Relaxed structures: amorphous Si75B14Al11 oxide

A learned potential made each cell by melting and quenching, and DFT then relaxed it at 0 K.

A cell of the glass, with its volume free (Al3B5O64Si26), relaxed in r2SCAN+rVV10:
98
Lattice="11.3756 0 0 0 11.3756 0 0 0 11.3756" pbc="T T T"
Si 3.296 5.647 0.029
Si 5.578 1.11 0.138
O 7.481 8.695 0.073
O 2.647 9.751 0.134
O 4.091 0.552 0.266
O 2.839 7.187 0.267
Si 7.878 10.28 0.268
Si 9.843 2.917 0.383
O 10.971 1.766 0.452
O 6.991 4.341 0.527
O 0.102 6.201 0.705
O 1.513 0.516 0.863
B 0.877 1.713 0.904
O 8.465 2.281 0.947
O 1.541 2.807 1.349
O 5.949 2.017 1.417
O 10.17 4.105 1.413
O 3.197 4.812 1.41
Si 7.167 3.1 1.538
O 8.534 10.511 1.713
Si 11.029 5.333 1.982
Si 2.187 3.928 2.299
O 0.958 4.857 2.805
O 10.127 6.152 3.027
O 7.305 3.472 3.133
Si 8.637 10.446 3.318
O 2.905 3.286 3.572
O 9.609 9.229 3.768
O 9.244 0.449 3.913
O 7.152 10.224 3.936
O 5.081 2.845 4.334
O 5.839 5.336 4.362
Si 6.384 3.785 4.451
O 6.074 7.874 4.545
B 3.797 3.224 4.594
Si 9.853 6.246 4.612
O 8.254 6.283 4.77
B 10.392 8.88 4.844
O 9.701 2.741 5.096
Si 6.697 6.495 5.067
Si 6.523 9.339 5.126
O 10.508 7.588 5.213
Si 9.289 1.208 5.33
O 10.534 5.1 5.508
O 11.115 9.776 5.568
O 0.887 3.055 5.709
O 5.188 10.001 5.771
O 3.441 3.518 5.89
O 7.044 3.774 5.936
Si 10.761 3.587 5.986
O 7.836 1.056 6.052
O 7.615 8.952 6.266
O 10.396 0.679 6.4
Si 2.126 3.127 6.753
O 6.646 6.4 6.801
O 3.25 8.466 6.941
Si 11.087 10.679 6.886
Si 4.452 9.565 7.17
Al 7.027 4.698 7.406
O 2.442 1.74 7.492
O 1.179 10.853 7.489
Si 7.502 1.171 7.628
O 10.587 3.387 7.591
Al 6.958 8.043 7.611
O 3.824 10.917 7.791
O 6.047 1.831 7.913
O 1.747 4.179 7.901
O 2.235 6.623 8.028
Si 2.434 0.273 8.134
B 2.777 7.863 8.077
O 5.522 8.813 8.11
O 10.153 10.071 8.076
O 8.528 4.756 8.235
O 7.63 11.056 8.255
O 8.529 2.094 8.468
Si 9.385 3.476 8.664
O 6.097 4.028 8.891
Si 1.59 5.416 8.893
O 8.17 8.554 8.894
Si 8.787 10.141 8.887
B 5.893 2.635 9.015
O 2.898 8.527 9.272
O 0.088 5.881 9.376
O 2.267 0.367 9.736
O 7.108 6.489 9.875
O 5.627 2.132 10.236
O 9.794 3.477 10.23
O 2.309 5.008 10.277
Si 8.064 7.657 10.348
O 8.982 10.51 10.448
Al 6.294 5.059 10.497
O 0.654 8.198 10.549
Si 11.128 6.853 10.651
O 9.562 7.223 10.669
O 4.747 5.614 10.816
Si 2.262 8.398 10.76
Si 2.648 11.333 11.257
O 6.612 11.24 11.37

A cell of the glass, with its volume free (Al5B5O67Si26), relaxed in r2SCAN+rVV10:
103
Lattice="11.2894 0 0 0 11.2894 0 0 0 11.2894" pbc="T T T"
O 7.412 2.172 0.13
Si 4.664 10.576 0.105
Al 5.085 7.154 0.214
O 9.772 10.308 0.248
Si 1.349 5.047 0.443
O 0.063 8.325 0.442
O 4.729 5.279 0.555
Si 8.766 2.488 0.9
O 3.733 2.932 0.914
O 1.893 6.399 1.106
O 1.336 3.82 1.542
O 9.488 1.244 1.665
Al 1.112 7.799 1.655
O 4.45 10.586 1.719
Si 9.813 10.972 1.715
O 4.635 7.231 1.94
O 2.099 9.326 1.915
O 8.552 3.647 2.024
Si 2.775 3.417 2.178
Si 4.658 5.639 2.202
O 0.06 10.742 2.334
B 1.331 10.453 2.543
O 3.398 4.816 2.747
Si 3.445 9.954 2.781
O 8.761 10.33 2.776
O 5.995 5.085 2.872
B 9.135 4.238 3.093
O 10.461 4.354 3.325
O 0.581 7.723 3.303
O 2.293 11.013 3.346
O 2.695 2.46 3.473
O 9.262 7.692 3.792
O 4.154 9.083 3.893
O 6.547 2.787 3.959
Si 6.725 4.382 4.117
O 8.305 4.752 4.084
O 6.529 7.607 4.166
O 7.119 0.546 4.28
Si 8.336 10.797 4.284
Si 10.761 7.859 4.393
Si 5.022 7.966 4.695
B 6.535 1.697 4.77
Al 11.15 4.698 4.836
O 4.215 6.566 4.798
Si 7.986 7.886 4.792
O 9.7 0.127 4.934
Si 2.622 3.046 5.01
O 1.311 3.954 5.178
O 7.967 9.463 5.152
O 3.9 3.958 5.279
O 10.9 6.46 5.371
O 6.194 4.988 5.521
O 10.874 9.088 5.452
Si 4.614 5.294 5.787
O 0.824 0.056 6.045
O 5.938 1.788 5.992
Si 10.675 10.635 5.976
O 2.648 1.85 6.107
O 8.402 6.913 6.077
O 5.216 8.553 6.176
O 10.097 4.498 6.434
Si 9.752 6.191 6.597
O 5.046 10.818 6.908
Si 1.497 1.178 7.008
O 7.567 0.088 7.051
B 5.179 9.493 7.145
Si 6.085 0.752 7.246
O 4.285 5.653 7.288
O 9.185 2.112 7.412
O 0.449 2.386 7.385
O 10.043 10.823 7.459
Si 10.355 3.189 7.583
Si 8.848 0.554 7.921
O 10.24 6.833 7.963
O 2.059 0.451 8.347
O 5.255 9.018 8.44
O 6.006 1.399 8.696
Al 5.047 5.45 8.803
O 6.723 5.819 8.828
O 10.359 4.096 8.88
B 9.765 7.774 8.905
O 2.713 9.188 9.078
O 10.586 8.774 9.295
O 8.528 7.663 9.4
Si 4.125 8.479 9.425
O 8.532 0.546 9.469
Si 2.213 10.695 9.575
O 4.735 3.949 9.654
O 4.281 6.89 9.772
Si 7.621 6.442 9.999
Al 6.98 1.056 10.147
Si 9.998 4.439 10.422
O 0.822 10.54 10.367
O 8.665 5.309 10.531
O 2.435 4.576 10.617
O 3.372 11.194 10.611
Si 10.921 9.473 10.728
Si 3.93 4.057 11.006
O 4.547 8.927 10.993
O 6.057 11.122 10.977
O 11.209 5.292 11.051
O 9.898 3.025 11.157
O 6.76 7.064 11.192

A cell of the glass, with its volume free (Al3B5O64Si26), relaxed in r2SCAN+rVV10:
98
Lattice="11.2286 0 0 0 11.2286 0 0 0 11.2286" pbc="T T T"
O 0.842 4.298 0.025
B 6.14 7.73 0.199
O 9.892 5.107 0.259
O 1.322 9.59 0.586
O 4.228 5.404 0.85
O 0.608 6.966 0.782
Si 0.142 8.518 0.827
O 9.417 1.882 0.864
Si 0.114 5.435 1.018
O 7.249 7.428 1.045
O 5.331 8.604 0.957
Si 1.534 11.158 0.977
O 0.339 0.6 1.828
O 2.858 0.042 1.869
O 5.02 3.563 1.917
Si 10.085 1.133 2.138
B 4.519 4.906 2.053
Si 6.479 8.405 2.129
O 10.735 8.901 2.245
O 9.12 11.077 2.343
O 0.273 5.147 2.611
O 7.245 2.55 2.781
O 7.069 9.714 2.809
O 4.96 1.081 2.866
Si 5.684 2.489 3.028
Si 3.702 0.113 3.235
O 4.385 5.465 3.277
O 9.964 2.1 3.416
O 5.976 7.589 3.476
Si 8.267 10.505 3.599
O 4.17 9.884 3.685
Si 10.483 8.615 3.79
O 10.121 7.032 3.877
Al 8.35 2.068 4.026
Si 11.135 5.788 4.064
Si 5.209 6.349 4.333
O 2.857 0.784 4.438
O 9.226 9.435 4.361
O 7.839 0.496 4.544
O 5.456 3.014 4.572
O 0.652 8.905 4.598
Al 5.074 8.856 4.669
O 10.299 4.7 4.901
O 1.202 6.368 4.908
O 6.294 5.424 5.102
O 8.01 3.413 5.338
O 4.384 7.343 5.263
B 2.295 1.353 5.516
O 0.905 1.427 5.6
Si 6.383 3.874 5.568
O 6.357 9.533 5.582
Si 1.09 7.807 5.718
Si 9.454 3.979 6.043
B 0.325 2.507 6.19
O 10.186 2.574 6.341
O 3.028 1.918 6.536
O 1.089 3.573 6.651
O 11.001 7.662 6.659
O 2.278 8.328 6.698
O 6.052 3.583 7.105
Si 6.156 9.897 7.111
O 9.095 4.955 7.264
O 4.751 10.733 7.277
Si 2.409 3.101 7.5
O 3.568 4.199 7.732
O 5.939 8.509 7.945
O 7.274 10.811 7.87
O 5.587 5.905 8.008
Si 5.127 4.373 8.209
Si 10.737 7.995 8.214
B 9.842 5.567 8.259
Si 2.463 8.385 8.342
O 10.038 9.421 8.487
O 9.635 6.867 8.607
Si 5.26 7.296 8.741
O 3.634 7.376 8.807
Si 4.194 10.89 8.796
O 1.765 2.669 8.938
O 10.833 4.9 8.912
O 0.994 7.98 8.93
O 2.958 9.835 8.902
O 3.685 1.124 9.151
Si 7.082 11.005 9.487
O 5.341 3.916 9.727
O 5.506 10.731 9.795
O 9.953 2.792 9.863
O 7.73 1.197 10.007
Si 9.579 9.839 9.988
Si 2.57 1.835 10.092
O 10.09 0.128 10.245
O 5.922 7.24 10.213
O 7.965 9.832 10.193
Si 10.675 4.162 10.345
Si 9.259 1.497 10.546
O 1.651 0.732 10.807
O 10.206 8.737 10.965
O 3.268 2.73 11.198
Al 4.502 3.88 11.224

A cell of the glass, with its volume free (Al4B4O64Si26), relaxed in r2SCAN+rVV10:
98
Lattice="11.0082 0 0 0 11.0082 0 0 0 11.0082" pbc="T T T"
Si 3.291 8.216 0.028
O 0.034 2.805 0.085
O 5.486 4.444 0.305
Si 2.303 5.247 0.321
O 3.11 6.648 0.327
O 7.621 5.999 0.403
O 2.049 9.131 0.484
Si 5.605 0.909 0.589
Al 6.537 7.57 0.627
O 4.646 8.697 0.861
O 6.835 1.662 1.275
O 7.537 8.747 1.403
Al 6.565 5.005 1.515
Si 10.656 2.442 1.622
O 4.899 10.932 1.7
O 9.092 2.079 1.78
B 7.786 2.525 1.791
O 2.401 4.624 1.787
B 4.826 9.599 1.943
O 0.658 1.231 2.043
O 5.799 6.558 2.162
O 7.421 3.745 2.278
O 0.025 3.756 2.521
Si 8.108 9.189 2.838
Si 1.535 4.077 3.033
O 4.965 8.949 3.139
O 9.671 9.409 3.143
O 7.231 10.509 3.341
O 3.34 6.901 3.415
Si 4.892 7.315 3.387
Si 1.275 1.355 3.544
O 2.192 2.701 3.579
O 0.876 7.669 3.68
O 7.616 8.055 3.956
O 2.122 0.135 4.142
O 1.561 5.157 4.199
Si 1.973 6.722 4.306
O 10.944 1.584 4.418
Al 10.782 8.784 4.393
O 8.326 1.432 4.651
Si 7.327 0.188 4.778
O 5.368 6.902 4.865
Si 9.711 1.771 5.411
B 1.667 10.699 5.403
O 5.991 0.803 5.468
Si 8.176 8.264 5.461
O 0.699 9.804 5.464
O 9.723 8.039 5.608
O 7.951 9.958 5.813
O 2.146 6.9 5.945
O 9.623 3.302 5.966
O 4.386 2.83 6.382
Si 5.86 6.688 6.369
O 2.238 0.301 6.522
O 7.28 7.457 6.528
O 9.862 0.78 6.643
O 6.027 5.097 6.602
Si 5.603 1.763 6.713
O 0.304 5.116 6.714
O 0.96 2.553 6.784
Si 10.793 3.638 7.025
Si 1.623 5.939 7.14
O 6.819 2.756 7.26
O 2.825 4.844 7.438
Al 8.884 10.593 7.358
O 4.859 7.143 7.547
Si 1.676 1.342 7.613
Si 3.573 3.453 7.645
Si 6.409 4.191 7.86
O 5.088 0.923 7.995
O 7.528 0.257 8.13
O 5.708 9.436 8.238
O 2.812 2.253 8.381
O 1.137 6.696 8.499
O 10.35 3.509 8.576
O 9.858 9.865 8.576
O 4.925 3.797 8.749
Si 6.121 10.905 8.731
O 0.86 0.641 8.786
Si 5.079 8.099 8.84
O 7.322 5.029 8.852
O 3.609 8.415 9.471
Si 10.564 10.978 9.49
O 9.609 6.156 9.59
O 9.534 1.226 9.768
Si 0.158 6.602 9.804
Si 9.909 2.788 9.947
O 6.02 7.485 9.986
Si 8.347 5.284 10.099
O 6.039 10.993 10.345
O 3.038 4.17 10.359
Si 4.516 3.55 10.468
O 8.707 3.752 10.521
O 0.167 8.02 10.542
O 0.805 5.492 10.801
O 4.574 2.015 10.942
O 0.104 10.344 10.878
B 0.76 9.163 10.985

A cell of the glass, with its volume free (Al4B6O67Si26), relaxed in r2SCAN+rVV10:
103
Lattice="11.4262 0 0 0 11.4262 0 0 0 11.4262" pbc="T T T"
Si 6.058 7.204 0.127
O 9.896 11.145 0.111
O 2.68 3.957 0.488
O 7.987 4.321 0.496
Si 9.539 3.887 0.594
O 4.839 0.876 0.7
O 9.352 2.175 0.768
B 8.692 8.089 0.785
O 7.456 7.609 0.888
O 2.38 9.847 0.976
O 4.877 7.098 1.211
Al 10.1 10.468 1.659
O 10.093 4.648 1.888
O 9.226 8.828 1.946
Si 3.171 3.834 1.996
Si 5.325 1.577 2.054
O 6.908 1.84 2.075
O 4.535 2.996 2.229
Al 8.548 1.798 2.397
O 0.177 10.235 2.381
Si 1.772 10.421 2.356
O 2.167 0.552 2.504
O 3.433 5.316 2.566
Si 4.583 6.414 2.647
O 9.213 0.164 2.782
O 2.009 3.149 2.909
O 5.978 5.73 3.104
O 4.994 0.69 3.393
O 9.402 2.782 3.522
Si 9.762 4.339 3.459
Si 2.034 1.713 3.627
Si 9.104 8.325 3.597
O 2.42 9.572 3.551
O 1.442 7.039 3.674
O 4.065 7.538 3.688
O 7.699 7.602 3.722
O 8.438 5.128 3.944
O 10.343 7.421 4.011
Si 7.182 6.1 4.091
Si 2.617 8.095 4.137
O 11.061 4.941 4.23
O 0.593 1.517 4.338
Si 9.075 11.275 4.418
Si 0.151 6.456 4.48
O 9.115 9.67 4.453
B 4.487 1.07 4.602
O 3.226 1.587 4.722
O 7.694 0.544 4.822
B 0.148 0.635 5.255
O 10.23 0.407 5.352
O 6.595 6.111 5.577
O 5.24 0.953 5.745
O 2.512 8.271 5.74
Si 6.683 0.326 6.081
O 0.545 6.556 6.052
O 0.987 11.384 6.082
O 6.609 10.134 6.271
Si 1.859 7.207 6.77
O 3.021 6.144 7.112
Si 6.938 6.288 7.134
O 7.317 0.974 7.43
O 8.307 5.441 7.399
B 0.925 11.29 7.439
O 7.307 7.838 7.471
Si 6.637 9.291 7.655
O 5.589 5.862 7.928
O 1.593 0.842 8.125
O 1.362 7.952 8.099
O 5.095 9.135 8.122
O 0.216 10.304 8.06
Si 4.024 5.962 8.387
O 10.351 3.934 8.583
Si 9.022 4.863 8.744
O 7.453 10.171 8.757
Si 7.119 0.347 8.939
Si 0.32 8.906 8.862
O 10.319 8.161 8.96
O 3.547 4.682 9.174
O 5.621 0.591 9.396
O 7.811 4.025 9.433
O 3.792 7.248 9.363
Si 4.479 8.693 9.543
Si 1.788 1.424 9.599
O 1.091 2.97 9.683
B 10.934 3.214 9.717
O 9.257 6.174 9.729
O 10.534 1.81 9.852
O 3.288 2.032 9.93
B 9.683 7.437 9.922
O 3.415 9.817 10.005
O 8.102 0.961 10.07
Al 2.694 3.728 10.249
O 0.883 9.162 10.357
Al 4.946 1.634 10.577
O 5.706 8.456 10.59
O 1.564 0.246 10.679
Si 6.857 4.293 10.723
Si 9.497 1.1 10.841
O 5.721 3.19 10.791
O 6.24 5.81 10.762
O 10.651 3.999 10.897
Si 2.082 10.129 10.861
O 9.534 8.046 11.173
